Relaxed structures: amorphous Al37Si34Hf29 oxynitride with 46% N

A learned potential made each cell by melting and quenching, and DFT then relaxed it at 0 K.

A cell of the glass, with its volume free (Al15Hf12N27O32Si13), relaxed in r2SCAN+rVV10:
99
Lattice="10.4293 0 0 0 10.4293 0 0 0 10.4293" pbc="T T T"
O 6.749 3.846 0.168
Hf 4.714 9.75 0.159
Hf 9.961 2.78 0.331
O 2.404 6.381 0.317
N 9.375 9.717 0.335
O 5.787 1.159 0.55
O 8.259 1.735 0.741
Si 2.457 7.922 0.665
O 6.51 9.081 0.744
Al 4.095 1.957 0.897
O 9.721 6.714 0.999
Hf 2.599 4.605 1.072
O 4.059 8.043 1.233
Al 5.295 6.622 1.346
N 0.758 1.483 1.363
Al 9.909 8.436 1.471
Hf 7.589 0.021 1.701
O 9.129 4.27 1.728
N 1.311 8.697 1.737
Al 7.272 4.277 1.81
N 7.122 6.196 1.839
O 3.928 0.3 1.93
O 4.359 5.308 2.192
N 3.117 2.829 2.312
Si 10.027 5.624 2.267
N 1.149 5.087 2.549
O 8.429 8.604 2.527
Si 1.776 1.748 2.677
N 6.405 3.306 3.122
Si 7.839 7.12 3.112
N 6.354 0.178 3.443
Si 1.502 9.046 3.409
O 8.686 1.256 3.507
O 1.971 0.224 3.598
Al 4.483 0.304 3.605
Hf 4.586 3.846 3.649
N 9.398 6.46 3.676
Al 1.365 4.15 4.03
O 2.458 7.903 4.012
Al 7.06 1.805 4.071
N 1.016 2.404 4.064
N 6.699 7.376 4.279
N 0.1 9.061 4.388
O 4.103 1.86 4.542
Al 6.324 9.136 4.585
Hf 10.169 0.742 4.691
N 4.466 9.304 4.845
O 4.288 6.364 4.919
Si 10.041 7.501 5.048
Si 3.617 7.825 5.146
N 2.347 4.369 5.536
Al 5.942 6.21 5.457
O 5.477 4.403 5.709
Hf 2.483 2.044 5.821
N 6.737 1.987 5.896
O 8.756 7.688 6.019
N 0.811 6.971 6.155
O 9.04 0.641 6.331
O 0.723 1.495 6.378
N 6.773 9.42 6.398
Si 6.574 3.471 6.592
O 7.908 4.42 6.621
Si 1.146 5.408 6.645
Al 7.412 0.604 6.854
N 3.532 7.915 6.893
Al 3.535 4.573 7.016
Hf 4.693 9.678 6.99
O 6.376 6.913 7.054
Si 7.602 8.065 7.062
N 2.86 0.228 7.251
N 0.107 4.221 7.261
N 3.073 2.876 7.704
Hf 1.738 8.749 7.669
Al 10.059 1.305 7.757
Si 8.982 4.197 7.881
O 2.165 5.351 7.938
O 4.623 5.364 8.061
O 5.214 0.986 8.24
O 6.127 3.417 8.189
Si 3.568 1.371 8.402
Al 5.001 7.045 8.361
N 0.039 9.942 8.359
Al 1.452 3.632 8.539
O 7.807 0.308 8.657
N 8.87 2.668 8.66
N 8.172 8.134 8.661
O 5.04 8.774 8.8
O 8.6 5.318 9.016
O 0.775 1.902 9.097
Si 8.966 9.557 9.134
Hf 6.985 2.057 9.534
Al 5.415 4.566 9.507
N 2.281 8.793 9.641
N 3.227 0.963 10
N 5.771 6.37 9.982
Hf 7.825 6.69 10.133
Hf 1.19 0.14 10.202
O 1.087 4.078 10.234
O 4.13 3.617 10.38

A cell of the glass, with its volume free (Al15Hf11N27O32Si14), relaxed in r2SCAN+rVV10:
99
Lattice="10.3625 0 0 0 10.3625 0 0 0 10.3625" pbc="T T T"
O 1.206 5.219 0.12
Hf 6.377 1.866 0.176
O 5.957 6.376 0.248
O 4.245 1.119 0.337
Si 4.315 7.01 0.327
N 4.74 8.673 0.318
Si 9.134 9.046 0.468
Al 9.942 5.936 0.625
O 7.542 8.329 0.749
N 2.829 3.295 0.837
Si 6.165 9.438 0.768
N 10.165 7.79 0.98
N 1.714 9.941 1.068
Si 1.484 8.186 1.24
Al 9.421 1.797 1.292
N 9.056 0.046 1.376
Hf 5.67 4.787 1.509
Al 2.408 4.977 1.499
Si 3.719 2.067 1.63
N 3.983 5.958 1.7
N 6.177 0.254 2.008
N 7.799 2.577 1.957
O 7.401 5.561 2.132
N 5.224 2.759 2.169
O 9.824 5.006 2.162
Si 1.46 0.496 2.491
N 0.226 1.747 2.731
N 1.988 7.485 2.686
Si 6.462 1.76 2.838
Al 8.301 4.193 2.878
N 5.7 7.836 2.947
N 2.931 1.251 2.96
Hf 7.61 7.416 3.028
Al 9.25 0.002 3.238
O 1.899 4.746 3.19
Al 3.822 7.356 3.182
O 0.595 9.775 3.538
O 7.916 9.323 3.726
Al 0.254 5.279 3.831
Al 0.885 8.069 3.99
Hf 5.676 9.585 3.985
O 3.749 8.997 4.21
N 9.762 6.949 4.258
Si 10.307 2.301 4.359
N 9.495 3.835 4.4
N 6.967 4.399 4.384
N 6.287 1.395 4.536
O 3.843 6.187 4.534
Si 2.857 4.915 4.572
O 9.117 1.123 4.721
Al 2.804 1.932 4.696
N 3.724 3.513 4.872
O 7.293 7.287 5.11
N 1.197 2.333 5.439
Hf 5.63 3.344 5.442
Si 8.243 4.269 5.541
O 1.463 5.134 5.48
O 1.599 8.192 5.574
Si 8.843 7.16 5.711
Al 7.701 1.262 5.762
O 3.378 0.792 6.031
O 5.502 9.017 6.078
Hf 3.359 8.961 6.268
O 7.755 2.915 6.416
N 8.596 5.633 6.521
Hf 5.874 6.924 6.573
N 9.34 8.592 6.608
Al 1.258 3.749 6.654
O 5.6 4.9 6.909
O 7.439 0.084 7.136
O 3.88 7.164 7.066
Al 0.681 8.206 7.084
O 4.914 2.379 7.473
Si 3.745 1.25 7.565
O 9.686 0.925 7.743
Si 8.913 9.826 7.693
O 0.524 6.55 7.803
N 10.241 3.626 7.98
N 2.56 4.271 7.968
N 2.071 8.884 8.046
Al 6.114 9.512 7.998
Al 9.513 5.385 8.112
O 4.434 10.195 8.09
N 6.635 7.76 8.189
Hf 4.55 4.228 8.442
Hf 2.405 6.702 8.516
O 2.555 1.52 8.634
Si 9.385 2.293 8.646
O 9.071 9.246 9.201
O 7.888 2.273 9.26
O 4.1 5.954 9.352
Hf 1.625 3.273 9.557
N 8.721 5.816 9.665
Al 7.314 6.917 9.665
O 6.516 10.305 9.711
Hf 3.06 9.739 9.844
O 10.255 2.205 10.118
O 5.669 3.708 10.065
N 2.561 7.634 10.357

A cell of the glass, with its volume free (Al15Hf12N27O32Si13), relaxed in r2SCAN+rVV10:
99
Lattice="10.3381 0 0 0 10.3381 0 0 0 10.3381" pbc="T T T"
Si 5.196 0.134 0.006
N 1.796 5.87 0.021
O 4.391 1.588 0.231
O 1.451 2.699 0.156
N 7.066 3.494 0.369
Si 3.417 5.525 0.445
Al 5.969 7.424 0.536
Al 9.02 6.689 0.653
O 10.133 8.093 0.74
N 4.209 7.011 0.904
O 5.586 9.247 1.088
Si 9.744 1.185 1.394
Hf 1.014 4.332 1.388
O 2.66 9.092 1.367
N 7.446 6.999 1.538
O 9.642 2.782 1.603
N 3.114 4.469 1.707
O 0.943 0.604 1.759
Al 6.945 10.204 1.824
O 8.617 0.308 2.198
Al 6.649 3.112 2.153
Hf 0.825 8.658 2.376
N 6.187 1.334 2.668
O 9.959 5.183 2.796
Hf 3.848 7.958 2.814
Si 7.832 7.646 3.042
O 5.499 4.125 3.112
N 1.991 7.188 3.196
O 7 9.071 3.236
O 1.286 3.304 3.273
O 3.494 1.98 3.417
O 7.823 3.588 3.402
N 9.493 7.842 3.406
Al 9.604 3.462 3.485
Si 4.817 0.975 3.68
Hf 3.486 4.096 3.657
N 4.054 9.786 3.74
Hf 1.45 1.374 3.84
O 9.756 1.678 3.897
O 4.598 6.334 4.099
O 0.895 9.763 4.154
Al 6.702 4.752 4.29
Al 9.504 6.065 4.33
Hf 7.764 0.8 4.356
N 7.517 6.559 4.445
Si 1.932 6.66 4.822
Al 10.073 8.738 5.045
N 2.211 5.023 5.234
N 5.612 0.952 5.268
N 9.535 4.361 5.328
O 4.168 3.382 5.51
O 0.411 7.066 5.455
N 8.289 9.304 5.474
Al 4.469 9.718 5.585
Si 4.562 6.944 5.66
N 3.005 7.638 5.69
Si 7.232 7.885 5.683
O 1.419 2.171 5.798
O 6.636 3.764 5.797
N 5.611 8.271 5.86
Al 0.85 3.998 5.962
N 8.501 1.515 6.175
Al 5.471 2.432 6.391
O 3.033 10.121 6.631
Si 8.921 10.335 6.731
Hf 8.31 3.51 6.847
N 0.216 9.738 6.829
Al 1.591 0.747 6.871
N 4.821 5.778 6.86
O 7.926 7.206 6.969
Hf 3.376 4.343 7.086
Hf 2.008 8.287 7.392
O 4.287 2.674 7.794
N 1.177 4.377 7.886
O 6.642 2.208 8.087
O 8.319 10.07 8.227
O 0.458 7.113 8.265
O 1.609 1.484 8.43
N 7.705 4.935 8.374
Si 7.509 6.61 8.409
Si 4.691 6.398 8.456
N 3.324 7.363 8.513
N 9.15 2.764 8.814
Al 0.655 2.88 8.915
Al 7.993 1.3 9.084
Si 0.74 5.679 9.051
N 6.062 7.15 9.077
Hf 9.919 8.972 9.205
N 4.275 4.91 9.344
N 1.58 9.333 9.349
O 8.539 7.418 9.407
Hf 5.369 3.134 9.495
O 4.021 9.796 9.51
Si 8.384 4.073 9.705
Al 3.039 8.242 10.116
O 6.781 0.553 10.246
O 9.516 0.561 10.219
Hf 2.26 0.7 10.242
N 9.75 5.103 10.208

A cell of the glass, with its volume free (Al15Hf12N29O33Si15), relaxed in r2SCAN+rVV10:
104
Lattice="10.7681 0 0 0 10.7681 0 0 0 10.7681" pbc="T T T"
N 2.725 0.768 0.288
Si 8.832 8.659 0.455
Al 0.18 4.432 0.6
O 1.201 6.038 0.601
Hf 4.645 0.817 0.731
Si 5.08 3.681 0.762
O 4.708 7.374 0.999
N 8.198 1.728 1.09
O 9.188 4.76 1.146
Al 5.749 8.882 1.073
O 7.359 8.228 1.16
O 6.372 4.089 1.705
Hf 2.55 6.91 1.73
N 9.514 9.651 1.736
Si 9.206 0.577 1.837
N 3.997 2.793 1.768
Hf 1.881 2.025 1.888
Hf 7.928 6.143 1.931
O 0.017 0.982 2.107
O 0.975 3.787 2.177
N 1.909 8.719 2.227
N 5.099 10.172 2.248
Al 0.622 10.024 2.793
Hf 7.556 2.817 2.882
N 9.302 7.117 2.96
O 8.404 0.817 3.338
O 6.251 6.689 3.337
Hf 3.488 9.554 3.34
N 2.17 0.335 3.4
N 1.794 6.1 3.365
Al 9.013 8.83 3.428
Si 4.376 3.012 3.474
N 5.815 2.017 3.594
Al 10.758 6.423 3.65
O 7.26 9.079 3.701
N 7.765 4.749 3.756
Hf 6.413 0.113 4.035
N 2.72 2.771 4.015
Al 1.645 4.353 3.979
O 3.889 7.732 4.186
N 4.771 4.441 4.271
O 10.573 4.721 4.326
Si 6.202 5.3 4.261
N 10.298 9.813 4.387
O 8.853 2.784 4.7
Si 2.129 1.357 4.754
Si 9.062 4.394 4.82
Hf 6.133 7.931 4.991
O 0.637 1.65 5.218
O 0.256 7.264 5.174
N 4.999 9.857 5.161
Hf 9.58 0.913 5.277
Hf 2.279 7.083 5.27
O 2.452 5.074 5.577
O 7.654 0.101 5.75
N 6.017 5.966 5.864
O 2.947 0.72 6.015
N 8.077 8.104 6.03
Al 10.711 8.819 5.999
Al 4.211 5.093 6.058
O 8.819 5.252 6.175
O 1.698 9.012 6.359
Si 4.337 10.748 6.425
O 3.629 6.95 6.818
Si 8.045 9.617 6.798
O 5.279 1.14 6.95
Al 7.132 5.125 7.059
Al 8.968 6.852 7.059
N 9.759 10.106 7.084
N 9.822 1.999 7.349
N 6.983 3.391 7.265
O 4.388 4.221 7.627
O 10.46 7.474 7.663
O 3.933 9.844 7.785
Si 10.48 0.63 7.93
N 6.875 9.527 8.017
Al 2.117 9.682 7.953
Al 8.382 2.656 8.126
Hf 5.491 2.561 8.218
O 7.97 6.052 8.315
Si 3.212 6.987 8.432
N 1.204 0.423 8.679
N 2.206 5.713 8.784
Al 5.271 9 8.752
O 3.07 2.559 9.031
O 2.17 8.235 8.951
N 7.457 1.298 9.073
Al 3.26 4.333 9.072
N 4.772 7.276 9.126
Hf 0.442 6.742 9.442
Si 7.197 10.435 9.413
O 10.346 4.963 9.644
O 8.178 3.609 9.739
Si 1.944 1.61 9.79
Al 8.578 5.502 9.982
O 8.53 9.887 10.155
N 5.702 10.041 10.301
Si 7.469 2.303 10.462
N 5.721 2.445 10.499
Si 5.246 6.349 10.486
N 4.348 4.887 10.585
N 9.429 7.254 10.571
O 1.008 2.689 10.674
O 6.839 6.003 10.72

A cell of the glass, with its volume free (Al15Hf11N27O32Si14), relaxed in r2SCAN+rVV10:
99
Lattice="10.4297 0 0 0 10.4297 0 0 0 10.4297" pbc="T T T"
Hf 3.114 8.276 0.047
N 10.144 2.728 0.357
Hf 8.192 6.244 0.364
O 7.908 4.219 0.469
O 4.511 6.754 0.454
N 9.961 10.07 0.594
Si 5.943 10.415 0.571
O 1.241 5.515 0.663
O 9.804 7.409 0.712
N 4.449 9.652 0.835
O 5.343 1.601 0.914
Al 1.223 3.764 0.895
O 5.229 4.13 1.111
N 1.694 8.43 1.465
O 7.181 10.382 1.602
Al 0.776 6.848 1.743
N 1.647 0.796 1.844
Al 8.751 3.142 1.785
Al 5.226 5.846 1.775
Si 0.72 9.784 1.899
Si 5.668 2.822 1.99
N 6.917 6.502 1.979
Hf 3.601 0.629 2.065
O 9.558 4.533 2.412
O 7.143 2.662 2.536
O 1.796 3.45 2.551
O 9.537 1.803 2.752
O 4.332 2.574 2.919
Al 0.849 1.947 3.045
Hf 8.147 0.278 3.335
N 4.221 5.566 3.292
Al 3.262 4.001 3.445
N 0.224 6.617 3.451
Si 7.308 7.032 3.521
O 8.185 8.448 3.545
N 10.419 9.703 3.529
O 3.776 10.237 3.816
Si 9.704 5.26 3.86
Al 9.838 8.042 4.166
N 8.167 5.83 4.47
N 6.476 10.372 4.462
Si 4.458 6.572 4.65
N 6.031 7.348 4.684
N 1.361 1.554 4.778
Si 4.902 0.238 4.906
O 8.334 1.973 4.993
N 10.335 4.313 5.143
Al 0.777 10.252 5.132
O 3.224 7.421 5.169
N 2.951 3.734 5.275
O 4.352 1.705 5.396
Si 2.735 2.015 5.639
O 6.27 3.8 5.633
Al 6.693 5.7 5.713
Al 6.465 8.945 5.694
O 9.571 7.989 5.931
Al 1.473 4.593 6.038
O 4.833 5.671 6.043
Si 7.364 2.658 6.11
Hf 10.097 2.401 6.199
Al 4.561 3.928 6.213
O 1.67 9.262 6.279
O 4.805 9.675 6.259
N 10.012 0.252 6.537
O 6.572 1.508 6.925
Hf 9.328 5.631 6.876
N 1.122 6.144 6.974
Hf 2.541 7.606 7.03
O 2.622 1.19 7.088
N 8.516 3.472 7.108
O 7.495 6.219 7.144
Si 9.243 9.185 7.052
N 7.526 9.182 7.208
N 1.069 3.42 7.531
O 3.987 3.523 7.787
Al 1.118 10.089 7.901
Hf 4.281 10.248 8.217
Al 7.261 1.103 8.464
Al 2.336 2.337 8.537
N 5.213 8.026 8.527
N 10.133 8.915 8.508
Si 6.778 8.681 8.69
N 2.638 9.235 8.671
Hf 1.337 5.212 8.879
N 3.009 6.53 8.875
N 9.617 5.372 8.98
O 1.073 1.052 9.121
O 8.913 1.288 9.073
O 5.612 5.226 9.114
O 3.882 1.519 9.249
O 6.753 2.664 9.212
Hf 8.763 3.51 9.236
Si 4.686 6.536 9.176
N 6.277 10.289 9.333
Hf 4.943 3.32 9.536
N 7.852 8.051 9.816
O 2.383 3.544 9.95
Si 9.45 8.693 10.048
Si 10.207 1.121 10.138

A cell of the glass, with its volume free (Al15Hf12N27O32Si13), relaxed in r2SCAN+rVV10:
99
Lattice="10.4978 0 0 0 10.4978 0 0 0 10.4978" pbc="T T T"
N 6.345 5.391 0.007
Hf 3.078 2.721 0.069
O 6.668 8.122 0.13
N 6.712 2.555 0.175
N 3.808 9.534 0.15
O 0.118 4.984 0.636
Al 8.134 9.15 0.743
O 3.945 4.297 0.929
O 4.287 6.912 0.943
Si 10.004 3.454 0.988
Hf 0.152 7.204 0.996
Si 4.976 5.499 1.191
Hf 2.332 10.266 1.291
Hf 5.018 8.704 1.447
O 0.921 2.904 1.596
Al 7.606 5.414 1.617
O 3.4 1.631 1.656
Si 7.164 2.413 1.806
N 1.31 8.524 1.838
N 8.481 3.77 1.852
N 8.85 6.678 2.041
O 6.844 9.726 1.991
O 9.212 9.464 2.451
N 8.317 1.452 2.593
N 6.015 5.513 2.551
O 3.888 9.956 2.744
O 5.911 2.149 3.012
O 1.403 0.555 3.053
Si 7.97 10.36 3.052
Al 4.2 1.348 3.2
Al 1.471 2.302 3.165
O 5.022 7.888 3.489
Hf 0.578 9.253 3.634
Al 8.864 3.006 3.651
Si 9.046 6.526 3.711
O 3.094 2.707 3.873
Si 5.647 6.421 3.954
O 0.12 2.858 4.109
O 2.081 5.351 4.104
N 10.289 7.416 4.373
Al 4.112 9.193 4.442
N 8.924 4.902 4.467
Al 3.372 4.311 4.598
O 4.754 0.476 4.699
N 7.282 6.958 4.684
N 7.515 10.267 4.696
Al 6.413 1.362 4.774
N 2.331 8.651 4.939
N 4.67 5.549 5.018
Hf 1.434 6.727 5.337
O 0.091 10.316 5.35
N 8.28 2.441 5.368
Si 7.842 5.578 5.591
Al 7.056 8.684 5.611
Al 10.111 3.499 5.675
O 5.219 8.54 5.929
O 5.786 2.245 6.174
O 6.739 4.643 6.278
O 0.809 4.651 6.321
Hf 9.019 0.618 6.385
O 3.262 3.622 6.419
Hf 1.571 9.687 6.695
O 8.702 6.133 6.849
O 10.355 2.293 6.945
Al 7.285 2.973 6.937
Hf 4.872 5.376 7.099
N 7.969 9.142 7.172
Si 2.07 4.375 7.33
N 0.771 7.748 7.296
Hf 4.304 1.993 7.476
N 2.79 5.922 7.464
N 2.522 0.833 7.585
Si 4.833 8.575 7.567
N 7.738 1.433 7.921
N 3.157 8.626 8.003
N 10.397 10.272 8.041
N 5.272 10.139 8.073
N 5.544 7.086 8.19
Si 8.682 5.407 8.323
Si 2.132 7.287 8.259
Hf 9.566 8.418 8.25
N 5.097 3.781 8.448
Al 7.041 10.301 8.366
Hf 0.776 1.537 8.58
N 7.802 4.025 8.562
O 10.216 5.422 8.631
N 1.858 3.624 8.879
Al 3.657 10.306 9.035
O 8.106 6.731 9.139
O 4.184 1.562 9.463
Si 6.399 3.867 9.56
Al 1.024 5.077 9.636
Si 6.521 6.885 9.567
Al 8.12 1.745 9.687
O 1.604 6.779 9.794
O 7.895 10.443 10.009
O 9.713 2.464 10.172
O 1.706 1.031 10.309
O 9.578 8.43 10.35
